Relaxed crystal structures

HfSiO4 (I41/amd), relaxed in HSE06:
{"group": "I4_1/amd", "origin": 2, "cell": {"a": 6.591, "c": 5.959}, "sites": [["Hf", "4a", 0, 0.75, 0.125], ["Si", "4b", 0, 0.25, 0.375], ["O", "16h", 0, 0.066, 0.1944]]}

BaCeO3 (Pm-3m), relaxed in HSE06:
{"group": "Pm-3m", "cell": {"a": 4.424}, "sites": [["Ba", "1a", 0, 0, 0], ["Ce", "1b", 0.5, 0.5, 0.5], ["O", "3c", 0, 0.5, 0.5]]}

K4Hf5O12 (P-3m1), relaxed in HSE06:
{"group": "P-3m1", "cell": {"a": 5.792, "c": 10.392}, "sites": [["K", "2c", 0, 0, 0.3211], ["K", "2d", "1/3", "2/3", 0.1114], ["Hf", "1a", 0, 0, 0], ["Hf", "2d", "1/3", "2/3", 0.4766], ["Hf", "2d", "1/3", "2/3", 0.7834], ["O", "6i", 0.1652, 0.8348, 0.8786], ["O", "6i", 0.4899, 0.5101, 0.622]]}

Sr2CeO4 (Pbam), relaxed in HSE06:
{"group": "Pbam", "cell": {"a": 6.097, "b": 10.367, "c": 3.593}, "sites": [["Sr", "4g", 0.0633, 0.321, 0], ["Ce", "2b", 0, 0, 0.5], ["O", "4g", 0.226, 0.0427, 0], ["O", "4h", 0.1416, 0.8079, 0.5]]}

Li8CeO6 (R-3), relaxed in HSE06:
{"group": "R-3", "cell": {"a": 5.575, "c": 16.016}, "sites": [["Li", "6c", 0, 0, 0.3592], ["Li", "18f", 0.0206, 0.3092, 0.2093], ["Ce", "3a", 0, 0, 0], ["O", "18f", 0.0073, 0.3584, 0.7523]]}
